Relaxed structures: I4/mmm MoSi2(101) on I4/mmm Bi2O2Te(101)

6 cells of MoSi2(101) on 3 of Bi2O2Te(101), with [1-5-1] along [1-3-1]; the film is strained by −0.2% and −1.8% in the plane and +0.5% along its normal. The learned potential PET-MAD placed the film on the substrate, for up to three pairs of terminations. DFT then relaxed up to 6 Å on each side of the interface, with the rest of the substrate held and the rest of the film rigid, and the same atoms of each slab alone.

The interface (36 Bi, 24 Mo, 36 O, 48 Si and 18 Te atoms), relaxed in r2SCAN+rVV10:
162
Lattice="-5.9695 -6.6526 0 5.9695 -6.6526 0 0 0 48" pbc="T T F"
Bi -0.01 -11.806 6.894
Bi -1.999 -5.154 6.894
Bi 1.98 -5.153 6.894
O -1.991 -10.66 7.151
O 1.988 -10.66 7.151
O -0.001 -4.007 7.151
Te -3.979 -7.37 7.825
Te 0.001 -7.369 7.825
Te 3.98 -7.369 7.825
O -0.001 -11.046 8.94
O -1.99 -4.393 8.94
O 1.989 -4.393 8.94
Bi -1.991 -9.888 9.172
Bi 1.988 -9.888 9.172
Bi -0.002 -3.235 9.172
Bi -0.001 -12.829 10.491
Bi -1.99 -6.176 10.491
Bi 1.989 -6.176 10.491
O -3.978 -4.953 10.799
O 0.002 -4.953 10.799
O 3.981 -4.953 10.799
Te -3.98 -8.544 11.733
Te 0 -8.544 11.733
Te 3.98 -8.544 11.733
O 0 -12.168 12.682
O -1.99 -5.515 12.682
O 1.99 -5.515 12.682
Bi -1.99 -10.995 13.05
Bi 1.99 -10.995 13.05
Bi 0 -4.343 13.05
Bi -1.99 -7.283 14.214
Bi 1.99 -7.283 14.214
Bi 0 -0.63 14.214
O -3.98 -6.11 14.581
O 0 -6.11 14.581
O 3.98 -6.11 14.581
Te 0 -9.734 15.531
Te -1.99 -3.082 15.531
Te 1.99 -3.082 15.531
O -1.99 -6.705 16.48
O 1.99 -6.705 16.48
O 0 -0.053 16.48
Bi -3.98 -5.533 16.848
Bi 0 -5.533 16.848
Bi 3.98 -5.533 16.848
Bi -1.99 -8.473 18.011
Bi 1.99 -8.473 18.011
Bi 0 -1.821 18.011
O -3.98 -7.301 18.379
O 0 -7.301 18.379
O 3.98 -7.301 18.379
Te 0 -10.925 19.328
Te -1.99 -4.272 19.328
Te 1.99 -4.272 19.328
O -1.99 -7.896 20.277
O 1.99 -7.896 20.277
O 0 -1.243 20.277
Bi -3.98 -6.723 20.645
Bi 0 -6.723 20.645
Bi 3.98 -6.723 20.645
Bi -1.99 -9.664 21.809
Bi 1.99 -9.664 21.809
Bi 0 -3.011 21.809
O -3.98 -8.491 22.176
O 0 -8.491 22.176
O 3.98 -8.491 22.176
Te 0.058 -12.05 23.126
Te 1.979 -5.496 23.166
Te -1.955 -5.443 23.242
O 2.071 -9.049 24.047
O -0.012 -2.343 23.956
O -2.048 -8.987 24.091
Bi 4.076 -7.964 24.421
Bi -4.093 -7.941 24.374
Bi -0.004 -7.931 24.353
Bi 1.952 -10.865 25.334
O 0.053 -9.769 25.54
Bi -2.024 -10.656 25.647
O -1.848 -2.971 25.929
O 1.781 -2.937 25.891
Bi -0.031 -4.086 26.233
Te -0.037 -12.916 27.039
O -1.847 -9.454 27.391
Bi -3.443 -8.024 27.99
O -0.213 -3.285 28.383
Bi 0.033 -9.966 28.519
Bi 4.074 -8.305 28.488
Te -0.968 -6.471 28.501
Te 2.32 -5.421 28.494
O 2.482 -10.19 29.295
Si -0.118 -3.553 30.094
Si -0.148 -12.446 30.357
Si -3.133 -4.729 30.366
Si -3.161 -9.112 30.451
Si -0.149 -7.963 30.478
Si 2.752 -6.868 30.502
Mo -1.034 -10.159 31.227
Mo 1.938 -9.055 31.25
Mo -1.058 -5.701 31.227
Mo 1.92 -4.6 31.236
Mo -1.08 -1.265 31.217
Mo -4.045 -6.823 31.272
Si 1.091 -11.236 32.225
Si -1.932 -7.896 32.218
Si 4.067 -5.674 32.212
Si -1.895 -3.472 32.176
Si 1.018 -2.37 32.158
Si 1.061 -6.785 32.269
Si 0.212 -4.567 33.148
Si -2.784 -10.124 33.163
Si 0.21 -9.031 33.166
Si 3.209 -7.914 33.17
Si -5.749 -6.799 33.165
Si -2.763 -5.688 33.173
Mo -0.647 -11.221 34.175
Mo 2.342 -10.112 34.172
Mo -3.633 -7.899 34.173
Mo -0.647 -6.787 34.17
Mo 2.341 -5.675 34.172
Mo -0.645 -2.354 34.17
Si -1.508 -8.998 35.168
Si 1.481 -7.886 35.173
Si 4.466 -6.779 35.169
Si -4.487 -5.671 35.173
Si -1.502 -4.558 35.17
Si 1.478 -3.45 35.168
Si 0.638 -10.115 36.152
Si 3.622 -9.006 36.152
Si -2.347 -6.788 36.152
Si 0.638 -5.68 36.152
Si 3.622 -4.571 36.152
Si 0.638 -1.245 36.152
Mo -0.217 -12.33 37.126
Mo -3.202 -9.004 37.126
Mo -0.217 -7.895 37.126
Mo 2.768 -6.786 37.126
Mo -3.202 -4.569 37.126
Mo -0.217 -3.46 37.126
Si -1.075 -10.1 38.151
Si 1.909 -8.991 38.151
Si -4.06 -6.773 38.151
Si -1.075 -5.665 38.151
Si 1.909 -4.556 38.151
Si -1.075 -1.23 38.151
Si 1.057 -11.207 39.131
Si -1.927 -7.88 39.131
Si 1.057 -6.771 39.131
Si 4.042 -5.663 39.131
Si -1.927 -3.445 39.131
Si 1.057 -2.336 39.131
Mo -2.794 -10.065 40.038
Mo 0.191 -8.957 40.038
Mo 3.176 -7.848 40.038
Mo -5.778 -6.739 40.038
Mo -2.794 -5.63 40.038
Mo 0.191 -4.522 40.038
Si -0.676 -11.163 40.96
Si 2.308 -10.054 40.96
Si -3.661 -7.837 40.96
Si -0.676 -6.728 40.96
Si 2.308 -5.619 40.96
Si -0.676 -2.293 40.96

The strained slab of I4/mmm MoSi2(101) alone (24 Mo and 48 Si atoms), relaxed in r2SCAN+rVV10:
72
Lattice="-5.9695 -6.6526 0 5.9695 -6.6526 0 0 0 24" pbc="T T F"
Si 0.019 -12.503 6.687
Si -2.966 -9.177 6.688
Si 0.019 -8.068 6.687
Si 3.003 -6.959 6.687
Si -2.966 -4.742 6.688
Si 0.019 -3.633 6.687
Mo -0.864 -10.261 7.597
Mo 2.121 -9.152 7.597
Mo -3.848 -6.934 7.597
Mo -0.863 -5.826 7.597
Mo 2.121 -4.717 7.597
Mo -0.864 -1.39 7.597
Si 1.257 -11.331 8.508
Si -1.727 -8.005 8.508
Si 1.257 -6.896 8.508
Si 4.242 -5.787 8.508
Si -1.727 -3.57 8.508
Si 1.257 -2.461 8.508
Si -2.575 -10.225 9.491
Si 0.41 -9.116 9.491
Si 3.394 -8.007 9.491
Si -5.56 -6.898 9.491
Si -2.575 -5.789 9.491
Si 0.409 -4.681 9.491
Mo -0.449 -11.333 10.518
Mo 2.536 -10.224 10.518
Mo -3.434 -8.007 10.518
Mo -0.449 -6.898 10.518
Mo 2.536 -5.789 10.518
Mo -0.449 -2.463 10.518
Si -1.308 -9.113 11.498
Si 1.676 -8.005 11.498
Si 4.661 -6.896 11.498
Si -4.293 -5.787 11.498
Si -1.308 -4.678 11.498
Si 1.676 -3.569 11.498
Si 0.834 -10.226 12.489
Si -2.151 -6.899 12.489
Si 0.834 -5.791 12.489
Si 3.818 -4.682 12.489
Si -2.151 -2.464 12.489
Si 0.834 -1.356 12.489
Mo -0.021 -12.441 13.463
Mo -3.006 -9.115 13.463
Mo -0.021 -8.006 13.463
Mo 2.964 -6.897 13.463
Mo -3.006 -4.679 13.463
Mo -0.021 -3.571 13.463
Si -0.879 -10.211 14.488
Si 2.106 -9.102 14.488
Si -3.864 -6.884 14.488
Si -0.879 -5.776 14.488
Si 2.106 -4.667 14.488
Si -0.879 -1.341 14.488
Si 1.253 -11.317 15.468
Si -1.731 -7.991 15.468
Si 1.253 -6.882 15.468
Si 4.238 -5.774 15.468
Si -1.731 -3.556 15.468
Si 1.253 -2.447 15.468
Mo -2.598 -10.176 16.375
Mo 0.387 -9.068 16.375
Mo 3.372 -7.959 16.375
Mo -5.582 -6.85 16.375
Mo -2.597 -5.741 16.375
Mo 0.387 -4.632 16.375
Si -0.48 -11.274 17.297
Si 2.505 -10.165 17.297
Si -3.465 -7.948 17.297
Si -0.48 -6.839 17.297
Si 2.505 -5.73 17.297
Si -0.48 -2.404 17.297
